Relaxed crystal structures

Ag3Sb4Te8 (P2/m), relaxed in r2SCAN+rVV10:
{"group": "P2/m", "cell": {"a": 8.236, "b": 8.875, "c": 13.573, "beta": 106.84}, "sites": [["Ag", "1a", 0, 0, 0], ["Ag", "1f", 0, 0.5, 0.5], ["Ag", "4o", 0.0221, 0.2446, 0.6546], ["Sb", "1b", 0, 0.5, 0], ["Sb", "1c", 0, 0, 0.5], ["Sb", "1e", 0.5, 0.5, 0], ["Sb", "1g", 0.5, 0, 0.5], ["Sb", "4o", 0.4761, 0.3035, 0.7756], ["Te", "2m", 0.0166, 0, 0.7865], ["Te", "2m", 0.3701, 0, 0.8445], ["Te", "2n", 0.0248, 0.5, 0.7741], ["Te", "2n", 0.3258, 0.5, 0.3215], ["Te", "4o", 0.2605, 0.2482, 0.0374], ["Te", "4o", 0.2661, 0.254, 0.5321]]}

Ag3Sb4Te8 (R-3m), relaxed in r2SCAN+rVV10:
{"group": "R-3m", "cell": {"a": 8.551, "c": 20.631}, "sites": [["Ag", "9d", 0.5, 0, 0.5], ["Sb", "3b", 0, 0, 0.5], ["Sb", "9e", 0.5, 0, 0], ["Te", "6c", 0, 0, 0.2457], ["Te", "18h", 0.1613, 0.8387, 0.0844]]}

Nb3Sb2Te5 (Pm-3m), no spin, relaxed in r2SCAN+rVV10:
{"group": "Pm-3m", "cell": {"a": 9.859}, "sites": [["Nb", "6e", 0.3434, 0, 0], ["Nb", "6f", 0.1582, 0.5, 0.5], ["Sb", "8g", 0.1606, 0.1606, 0.1606], ["Te", "8g", 0.3321, 0.3321, 0.3321], ["Te", "12h", 0.25, 0.5, 0]]}

Nb3Sb2Te5 (I-43m), relaxed in r2SCANh:
{"group": "I-43m", "cell": {"a": 9.855}, "sites": [["Nb", "12e", 0.343, 0, 0], ["Sb", "8c", 0.1661, 0.1661, 0.1661], ["Te", "8c", 0.3366, 0.3366, 0.3366], ["Te", "12d", 0.25, 0.5, 0]]}

Nb3Sb2Te5 (Pm-3m), relaxed in r2SCANh:
{"group": "Pm-3m", "cell": {"a": 9.866}, "sites": [["Nb", "6e", 0.3432, 0, 0], ["Nb", "6f", 0.1581, 0.5, 0.5], ["Sb", "8g", 0.1606, 0.1606, 0.1606], ["Te", "8g", 0.332, 0.332, 0.332], ["Te", "12h", 0.2501, 0.5, 0]]}

La4AgTe3 (P2/c), relaxed in r2SCAN+rVV10:
{"group": "P2/c", "cell": {"a": 7.94, "b": 9.081, "c": 7.795, "beta": 109.45}, "sites": [["Ag", "2e", 0, 0.1244, 0.25], ["La", "4g", 0.2454, 0.3712, 0.4975], ["La", "4g", 0.2433, 0.1217, 1.0006], ["Te", "2e", 0, 0.6246, 0.25], ["Te", "2f", 0.5, 0.3773, 0.25], ["Te", "2f", 0.5, 0.8745, 0.25]]}

CaAg2Te2 (Pnma), relaxed in r2SCAN+rVV10:
{"group": "Pnma", "cell": {"a": 10.723, "b": 4.481, "c": 11.245}, "sites": [["Ag", "4c", 0.0628, 0.25, 0.0525], ["Ag", "4c", 0.0368, 0.25, 0.5629], ["Ca", "4c", 0.2559, 0.25, 0.7906], ["Te", "4c", 0.2938, 0.25, 0.5026], ["Te", "4c", 0.4871, 0.25, 0.2057]]}
